Relaxed structures from a DFT study of gaseous ZrF4(OH2); name: aquatetrafluorozirconium

They can include metastable forms and fragments. An ion may have rearranged or come apart. Learned potentials proposed many of the starting structures.

The neutral form of ZrF4(OH2) (4 F, 2 H, 1 O and 1 Zr atoms, singlet), relaxed in ωB97X-D3(BJ):
8
pbc="F F F"
Zr -0.603 0.282 -0.61
F -2.088 0.444 -1.794
F 0.264 -1.269 -1.357
F 0.327 1.925 -0.884
F -1.527 0.143 1.076
O 1.125 -0.22 0.964
H 0.821 -0.332 1.871
H 1.681 -0.973 0.735

The cation of ZrF4(OH2) (4 F, 2 H, 1 O and 1 Zr atoms, charge +1, doublet), relaxed in ωB97X-D3(BJ):
8
pbc="F F F"
Zr -0.983 0.932 -0.897
F -2.203 -0.258 -1.653
F 0.316 -0.2 0.257
F 0.017 1.812 -2.201
F -1.814 2.13 0.264
O 1.64 -1.849 1.291
H 2.056 -1.588 2.148
H 0.97 -0.98 0.791

The anion of ZrF4(OH2) (4 F, 2 H, 1 O and 1 Zr atoms, charge -1, doublet), relaxed in ωB97X-D3(BJ):
8
pbc="F F F"
Zr -0.942 0.7 -0.641
F -2.311 0.167 -1.963
F 0.405 -0.677 -1.193
F -1.402 2.621 -0.583
F -0.326 0.59 1.262
O 1.817 -1.345 1.236
H 1.188 -0.697 1.583
H 1.571 -1.359 0.3

The neutral form of ZrF3(OH2) (3 F, 2 H, 1 O and 1 Zr atoms, doublet), relaxed in ωB97X-D3(BJ):
7
pbc="F F F"
Zr -0.562 0.251 0.817
F -1.09 1.459 -0.615
F -1.842 0.344 2.247
F 1.136 -0.414 1.496
O 0.503 -0.632 -1.091
H 0.44 -0.093 -1.888
H 1.415 -0.915 -0.965

The cation of ZrF3(OH2) (3 F, 2 H, 1 O and 1 Zr atoms, charge +1, singlet), relaxed in ωB97X-D3(BJ):
7
pbc="F F F"
Zr 0.033 0.27 0.858
F 0.225 2.104 0.6
F -1.574 -0.23 1.653
F 1.504 -0.534 1.665
O -0.048 -0.427 -1.226
H 0.07 0.146 -2.002
H -0.21 -1.329 -1.548

The anion of ZrF3(OH2) (3 F, 2 H, 1 O and 1 Zr atoms, charge -1, singlet), relaxed in ωB97X-D3(BJ):
7
pbc="F F F"
Zr -0.446 0.122 0.774
F -1.288 0.971 -0.837
F -1.315 0.975 2.299
F 0.391 -1.503 1.49
O 0.792 -0.57 -1.183
H 0.315 0.074 -1.732
H 1.55 -0.069 -0.811
